Relaxed crystal structures

CaPd4Te2 (P42/mnm), relaxed in r2SCAN:
{"group": "P4_2/mnm", "cell": {"a": 7.935, "c": 4.407}, "sites": [["Ca", "2a", 0, 0, 0], ["Pd", "8i", 0.1379, 0.6073, 0], ["Te", "4f", 0.2823, 0.2823, 0]]}

Pd32Ga3Te9 (R3), relaxed in r2SCAN:
{"group": "R3", "cell": {"a": 7.646, "c": 43.125}, "sites": [["Pd", "3a", 0, 0, 0], ["Pd", "3a", 0, 0, 0.0632], ["Pd", "3a", 0, 0, 0.2214], ["Pd", "3a", 0, 0, 0.3409], ["Pd", "3a", 0, 0, 0.5003], ["Pd", "3a", 0, 0, 0.5654], ["Pd", "3a", 0, 0, 0.7218], ["Pd", "3a", 0, 0, 0.843], ["Pd", "9b", -0.0028, 0.6291, 0.1327], ["Pd", "9b", 0.0021, 0.7429, 0.3963], ["Pd", "9b", 0.0055, 0.2673, 0.8969], ["Pd", "9b", -0.0005, 0.3614, 0.6315], ["Pd", "9b", 0.0057, 0.3733, 0.4304], ["Pd", "9b", 0.0348, 0.6971, 0.2656], ["Pd", "9b", 0.0758, 0.4046, 0.833], ["Pd", "9b", 0.0875, 0.6701, 0.3318], ["Ga", "3a", 0, 0, 0.2811], ["Ga", "3a", 0, 0, 0.6238], ["Ga", "3a", 0, 0, 0.7825], ["Te", "3a", 0, 0, 0.1234], ["Te", "3a", 0, 0, 0.4399], ["Te", "3a", 0, 0, 0.9398], ["Te", "9b", 0.0122, 0.3441, 0.6973], ["Te", "9b", 0.0156, 0.668, 0.1994]]}

Pd5SnTe2 (Pbam), relaxed in r2SCAN:
{"group": "Pbam", "cell": {"a": 6.223, "b": 11.026, "c": 4.317}, "sites": [["Sn", "2a", 0, 0, 0], ["Te", "4h", 0.3995, 0.1573, 0.5], ["Pd", "2c", 0, 0.5, 0], ["Pd", "4g", 0.1279, 0.2398, 0], ["Pd", "4h", 0.3205, 0.4031, 0.5]]}
